Relaxed structures from a DFT study of the gas-phase reaction MoCl5 + cyclo[OSiH2OSiH2OSiH2] → Mo(OSiH2OSiH2OSiH2Cl)Cl4; second reactant: a molecular model of a siloxane ring of three Si, surface modeled: silica

They can include metastable forms and fragments. Learned potentials proposed many of the starting structures.

A free molecule (5 Cl, 6 H, 1 Mo, 3 O and 3 Si atoms, doublet), relaxed in ωB97X-D3(BJ):
18
pbc="F F F"
Mo 1.211 -0.855 -1.717
Cl 0.62 -2.182 -3.394
Cl -0.377 -1.845 -0.247
Cl 2.837 0.191 -2.922
Cl 2.741 -2.164 -0.673
O 0.024 0.487 -1.868
Si -1.494 1.009 -1.38
H -1.706 2.277 -2.101
H -2.452 -0.046 -1.762
O -1.502 1.301 0.211
Si -1.711 0.628 1.688
H -2.523 -0.6 1.594
H -2.353 1.645 2.545
O -0.254 0.298 2.358
Si 1.299 -0.067 2.132
H 2.111 0.607 3.161
H 1.567 -1.505 2.027
Cl 1.963 0.821 0.348

The reactants' complex (5 Cl, 6 H, 1 Mo, 3 O and 3 Si atoms, doublet), relaxed in ωB97X-D3(BJ):
18
pbc="F F F"
Mo -1.421 1.038 -1.839
Cl -0.887 3.124 -1.018
Cl -2.653 1.941 -3.44
Cl 0.588 0.938 -2.847
Cl -1.911 -1.081 -2.602
Cl -2.948 0.785 -0.208
O -0.132 0.095 -0.168
Si 0.427 1.159 1.028
H -0.717 1.878 1.6
H 1.472 1.998 0.419
O 1.086 0.245 2.212
Si 1.731 -1.261 2.236
H 1.191 -2.003 3.394
H 3.207 -1.192 2.272
O 1.259 -1.963 0.833
Si 0.137 -1.576 -0.29
H -1.131 -2.251 0.031
H 0.702 -1.872 -1.611
